Crystal record: RuPd7Pt (Imm2)

RuPd7Pt was built from RuPt8 (I4/mmm; itself a constructed crystal) by replacing 87.5% of the Pt by Pd in an ordered pattern.

We optimised the atoms and lattice with plane-wave r2SCAN in VASP, keeping the symmetry. For comparison we relaxed it with PBEsol (VASP) and the machine-learned potential PET-OMat-S.

Computing times, on virtual CPUs of a shared Intel Xeon server
Method | k-points | One run
r2SCAN (VASP) | 8×8×8 | 3.8 min on 16 CPUs
PBEsol (VASP) | 8×8×8 | 3.5 min on 6 CPUs
PET-OMat-S | n/a | under 1 s on 1 CPU
One run is the wall time to compute the 9-atom cell from scratch, at fixed geometry with those k-points, plus any analysis of its bands, orbitals and charges, which differs between methods.

In a related crystal, the formation energy and spin moment per atom still moved on a denser k-mesh. r2SCAN tends to overstate a metal's moments. The spins were started parallel, and another order may lie lower.

data_RuPd7Pt
_symmetry_space_group_name_H-M 'Imm2'
_symmetry_Int_Tables_number 44
_cell_length_a 3.924
_cell_length_b 8.304
_cell_length_c 8.311
_cell_angle_alpha 90
_cell_angle_beta 90
_cell_angle_gamma 90
loop_
_atom_site_label
_atom_site_fract_x
_atom_site_fract_y
_atom_site_fract_z
Ru1 0 0 0.0015
Pd1 0 0.3353 0.6644
Pd2 0 0.3358 0.3357
Pd3 0 0 0.6689
Pt1 0 0 0.3303
Pd4 0 0.3318 0.9996

Property | r2SCAN | PBEsol | PET-OMat-S
Formation energy (eV/atom) | 0.016 | 0.058 | 0.039
Spin moment per atom (μB) | 0.66 | 0.35 | n/a
Volume per atom (Å³) | 15.05 | 14.49 | 15.15
Bulk modulus (GPa) | n/a | n/a | 165

It has no band gap in r2SCAN, and the states at the Fermi level are mainly Pd d. VdW-DF2 in the program VASP disagrees on the volume per atom, giving 16.91 Å³.

At 0 K, PET-OMat-S finds no imaginary vibration in a supercell of 72 atoms. Its r2SCAN energy of mixing from RuPt8 and RuPd8 in the I4/mmm structure is −11 meV/atom.